Relaxed structures: amorphous Sr0.7Zr0.3O1.3 on GaN

The learned potential PET-MAD made the insulator by melting and quenching. DFT then relaxed each cell, the stacks only partly.

A periodic stack with two interfaces, and hydrogen caps where the channel is cut (Ga120H18N120O69Sr32Zr14), relaxed in r2SCAN:
373
Lattice="9.5674 5.5237 0 -9.5674 5.5237 0 0 0 49.4874" pbc="T T T"
Ga 0.032 5.306 0.005
Ga 1.458 2.946 0.081
Ga -1.604 8.261 0.241
Ga -1.552 2.751 0.395
N 3.096 1.882 0.519
N 0.013 7.279 0.481
N -7.928 4.578 0.598
N -4.754 4.648 0.617
N 4.843 4.601 0.614
N -3.239 7.382 0.588
N 3.233 7.378 0.62
N -1.534 10.13 0.577
N -3.163 1.836 0.671
N 0.026 1.826 0.736
N -1.585 4.593 0.754
N 1.711 4.713 0.754
Ga 3.179 1.842 2.528
Ga -7.959 4.598 2.54
Ga 4.782 4.6 2.546
Ga -4.787 4.609 2.558
Ga 1.621 4.622 2.639
Ga 7.98 4.625 2.576
Ga 0.026 7.348 2.562
Ga -3.219 7.364 2.581
Ga 3.191 7.358 2.552
Ga 6.357 7.355 2.628
Ga 0.021 1.826 2.664
Ga -1.597 4.621 2.671
N 0 0 3.237
N -4.784 2.762 3.237
N -1.595 2.762 3.237
N 1.595 2.762 3.237
N 4.784 2.762 3.237
N -6.378 5.524 3.237
N -3.189 5.524 3.237
N 0 5.524 3.237
N 3.189 5.524 3.237
N 6.378 5.524 3.237
N -1.595 8.286 3.237
N 1.595 8.286 3.237
Ga 0 0 5.194
Ga -4.784 2.762 5.194
Ga -1.595 2.762 5.194
Ga 1.595 2.762 5.194
Ga 4.784 2.762 5.194
Ga -6.378 5.524 5.194
Ga -3.189 5.524 5.194
Ga 0 5.524 5.194
Ga 3.189 5.524 5.194
Ga 6.378 5.524 5.194
Ga -1.595 8.286 5.194
Ga 1.595 8.286 5.194
N -3.189 1.841 5.835
N 0 1.841 5.835
N 3.189 1.841 5.835
N -7.973 4.603 5.835
N -4.784 4.603 5.835
N -1.595 4.603 5.835
N 1.595 4.603 5.835
N 4.784 4.603 5.835
N 7.973 4.603 5.835
N -3.189 7.365 5.835
N 0 7.365 5.835
N 3.189 7.365 5.835
Ga -3.189 1.841 7.792
Ga 0 1.841 7.792
Ga 3.189 1.841 7.792
Ga -7.973 4.603 7.792
Ga -4.784 4.603 7.792
Ga -1.595 4.603 7.792
Ga 1.595 4.603 7.792
Ga 4.784 4.603 7.792
Ga 7.973 4.603 7.792
Ga -3.189 7.365 7.792
Ga 0 7.365 7.792
Ga 3.189 7.365 7.792
N 0 0 8.432
N -4.784 2.762 8.432
N -1.595 2.762 8.432
N 1.595 2.762 8.432
N 4.784 2.762 8.432
N -6.378 5.524 8.432
N -3.189 5.524 8.432
N 0 5.524 8.432
N 3.189 5.524 8.432
N 6.378 5.524 8.432
N -1.595 8.286 8.432
N 1.595 8.286 8.432
Ga 0 0 10.389
Ga -4.784 2.762 10.389
Ga -1.595 2.762 10.389
Ga 1.595 2.762 10.389
Ga 4.784 2.762 10.389
Ga -6.378 5.524 10.389
Ga -3.189 5.524 10.389
Ga 0 5.524 10.389
Ga 3.189 5.524 10.389
Ga 6.378 5.524 10.389
Ga -1.595 8.286 10.389
Ga 1.595 8.286 10.389
N -3.189 1.841 11.029
N 0 1.841 11.029
N 3.189 1.841 11.029
N -7.973 4.603 11.029
N -4.784 4.603 11.029
N -1.595 4.603 11.029
N 1.595 4.603 11.029
N 4.784 4.603 11.029
N 7.973 4.603 11.029
N -3.189 7.365 11.029
N 0 7.365 11.029
N 3.189 7.365 11.029
H -3.189 1.841 12.049
H 0 1.841 12.049
H 3.189 1.841 12.049
H -7.973 4.603 12.049
H -1.595 4.603 12.049
H 4.784 4.603 12.049
H -3.189 7.365 12.049
H 0 7.365 12.049
H 3.189 7.365 12.049
H -3.189 1.841 16.009
H 0 1.841 16.009
H 3.189 1.841 16.009
H -7.973 4.603 16.009
H -1.595 4.603 16.009
H 4.784 4.603 16.009
H -3.189 7.365 16.009
H 0 7.365 16.009
H 3.189 7.365 16.009
N -3.189 1.841 17.029
N 0 1.841 17.029
N 3.189 1.841 17.029
N -7.973 4.603 17.029
N -4.784 4.603 17.029
N -1.595 4.603 17.029
N 1.595 4.603 17.029
N 4.784 4.603 17.029
N 7.973 4.603 17.029
N -3.189 7.365 17.029
N 0 7.365 17.029
N 3.189 7.365 17.029
Ga 0 0 17.669
Ga -4.784 2.762 17.669
Ga -1.595 2.762 17.669
Ga 1.595 2.762 17.669
Ga 4.784 2.762 17.669
Ga -6.378 5.524 17.669
Ga -3.189 5.524 17.669
Ga 0 5.524 17.669
Ga 3.189 5.524 17.669
Ga 6.378 5.524 17.669
Ga -1.595 8.286 17.669
Ga 1.595 8.286 17.669
N 0 0 19.626
N -4.784 2.762 19.626
N -1.595 2.762 19.626
N 1.595 2.762 19.626
N 4.784 2.762 19.626
N -6.378 5.524 19.626
N -3.189 5.524 19.626
N 0 5.524 19.626
N 3.189 5.524 19.626
N 6.378 5.524 19.626
N -1.595 8.286 19.626
N 1.595 8.286 19.626
Ga -3.189 1.841 20.266
Ga 0 1.841 20.266
Ga 3.189 1.841 20.266
Ga -7.973 4.603 20.266
Ga -4.784 4.603 20.266
Ga -1.595 4.603 20.266
Ga 1.595 4.603 20.266
Ga 4.784 4.603 20.266
Ga 7.973 4.603 20.266
Ga -3.189 7.365 20.266
Ga 0 7.365 20.266
Ga 3.189 7.365 20.266
N -3.189 1.841 22.223
N 0 1.841 22.223
N 3.189 1.841 22.223
N -7.973 4.603 22.223
N -4.784 4.603 22.223
N -1.595 4.603 22.223
N 1.595 4.603 22.223
N 4.784 4.603 22.223
N 7.973 4.603 22.223
N -3.189 7.365 22.223
N 0 7.365 22.223
N 3.189 7.365 22.223
Ga 0 0 22.863
Ga -4.784 2.762 22.863
Ga -1.595 2.762 22.863
Ga 1.595 2.762 22.863
Ga 4.784 2.762 22.863
Ga -6.378 5.524 22.863
Ga -3.189 5.524 22.863
Ga 0 5.524 22.863
Ga 3.189 5.524 22.863
Ga 6.378 5.524 22.863
Ga -1.595 8.286 22.863
Ga 1.595 8.286 22.863
N 0 0 24.82
N -4.784 2.762 24.82
N -1.595 2.762 24.82
N 1.595 2.762 24.82
N 4.784 2.762 24.82
N -6.378 5.524 24.82
N -3.189 5.524 24.82
N 0 5.524 24.82
N 3.189 5.524 24.82
N 6.378 5.524 24.82
N -1.595 8.286 24.82
N 1.595 8.286 24.82
Ga -3.198 1.874 25.445
Ga 3.196 1.867 25.417
Ga -4.755 4.596 25.426
Ga 4.759 4.584 25.428
Ga -1.579 10.099 25.447
Ga 1.569 10.108 25.423
Ga -0.019 1.849 25.498
Ga -1.591 4.611 25.524
Ga 1.601 4.606 25.529
Ga -0.019 7.348 25.532
Ga -3.183 7.368 25.541
Ga 3.178 7.368 25.484
N -4.78 4.604 27.367
N 4.786 4.566 27.368
N -6.354 7.355 27.351
N 3.131 7.389 27.411
N 6.279 7.398 27.432
N -1.614 10.092 27.408
N 1.549 10.117 27.383
N -0.102 1.852 27.451
N -1.621 4.601 27.478
N 1.67 4.559 27.492
N -0.058 7.31 27.48
N -3.19 7.369 27.498
Ga -6.402 5.502 27.623
Ga 6.359 5.532 27.649
Ga 1.581 2.662 28.062
Ga 9.535 5.521 28.078
Ga 3.281 5.576 28.12
Ga 1.52 8.261 28.103
Ga 4.655 8.327 28.133
Ga -1.708 2.791 28.15
Ga 0.039 5.443 28.216
Ga -3.218 5.532 28.165
Ga -4.788 8.271 28.167
Ga -1.601 8.271 28.28
O 1.738 2.066 29.767
O -0.222 10.864 29.842
O -5.219 3.287 29.887
O 3.827 5.777 29.853
O 1.304 8.369 29.877
O -2.198 2.681 29.979
O 4.605 2.856 29.967
O 0.186 5.084 29.985
O -3.415 5.417 29.98
O -1.65 8.425 30.121
Sr 2.417 4.112 30.813
Sr -6.062 6.385 30.943
Sr 6.088 4.506 30.968
Sr -0.266 1.835 31.088
Zr -3.651 3.591 31.111
Sr -1.393 6.273 31.336
Zr 0.242 9.456 31.313
Sr 2.833 7.48 31.427
O -7.536 4.624 32.072
O 8.781 5.286 32.449
O 5.046 7.908 32.539
O 0.123 7.784 32.631
O -3.301 4.886 32.671
O 2.642 2.394 32.762
O 2.202 5.371 32.872
O -0.088 2.801 33.233
O 5.603 4.367 33.264
Zr 1.518 3.839 33.943
Sr -8.362 6.168 33.891
Sr -5.418 4.113 34.287
Sr 4.079 6.007 34.258
Sr -4.816 7.906 34.28
Sr 7.526 5.033 34.375
Sr -1.946 3.643 34.482
O 0.035 5.229 34.739
Zr 0.415 7.306 34.675
O 2.28 8.004 34.868
O -6.324 6.147 35.198
O -0.984 8.606 35.221
O 3.043 3.828 35.282
O -2.262 1.53 35.794
O 0.886 2.243 35.991
O -3.811 3.943 36.21
O 4.302 6.526 36.62
Zr 2.813 1.98 36.748
O 0.455 6.886 36.968
O -4.651 7.809 36.965
Sr 0.552 4.497 37.145
Zr 5.845 7.618 37.144
Sr 2.473 7.987 37.374
Sr -1.607 8.052 37.499
Sr -0.572 0.915 37.71
O 2.513 3.572 38.09
Sr 4.622 4.545 38.067
Sr -4.467 5.532 38.348
O -7.165 6.154 38.25
O 6.661 6.308 38.426
O -4.926 3.033 38.719
O -0.628 9.789 38.747
O -0.303 3.806 39.391
O -2.443 6.757 39.398
Sr 1.405 10.064 39.9
Sr 1.913 2.42 40.031
O 2.195 7.73 40.074
Sr 0.005 6.253 40.244
O 4.344 5.543 40.443
Sr 7.227 5.14 40.494
Zr 4.239 7.499 40.478
O -0.189 1.237 40.644
Zr -1.448 3.133 40.943
O -4.848 5.882 40.909
O -3.168 2.134 41.026
Zr -3.161 6.836 41.274
O -1.847 5.015 41.63
O -3.738 8.748 41.663
O -0.987 7.542 42.04
O -8.022 4.89 42.269
O 1.923 2.648 42.38
O 4.008 8.005 42.425
Sr 3.828 4.368 42.593
Zr 0.237 0.818 42.706
O -0.925 2.715 42.83
O 0.865 5.398 42.813
O 8.036 5.5 42.936
Sr 1.513 8.014 42.953
Sr -5.581 4.888 43.073
Zr -1.086 6.032 43.525
Sr 6.193 7.267 43.458
O -3.117 6.519 43.608
Sr -2.416 8.996 43.721
Zr 0.842 3.545 43.861
O 0.692 1.501 44.606
O 5.173 5.244 44.569
O -0.275 7.443 44.75
O -0.695 4.555 44.989
O 2.327 9.31 44.967
O 2.296 3.923 45.147
O -4.385 4.145 45.28
Sr -3.739 6.686 46.127
O -2.817 8.929 46.098
Sr 0.07 9.55 46.103
Sr 1.263 5.812 46.325
Sr -2.313 3.479 46.545
Zr -5.969 3.758 46.479
Zr 5.182 4.63 46.494
Sr 1.943 1.913 46.607
O 4.484 2.813 47.505
O -6.144 5.503 47.504
O 1.772 8.281 47.522
O 0.309 0.374 47.644
O 3.389 5.434 47.565
O 6.387 5.745 47.619
O -4.563 2.841 47.675
O -2.526 5.495 47.745
O 0.379 3.88 48.142
Ga 4.705 2.803 49.33
Ga 1.668 8.273 49.347
Ga -6.357 5.529 49.372
Ga -3.134 5.513 49.44
Ga 6.414 5.543 49.41
Ga -9.476 5.559 49.379
Ga 3.287 5.559 49.37
Ga -4.748 2.776 49.462
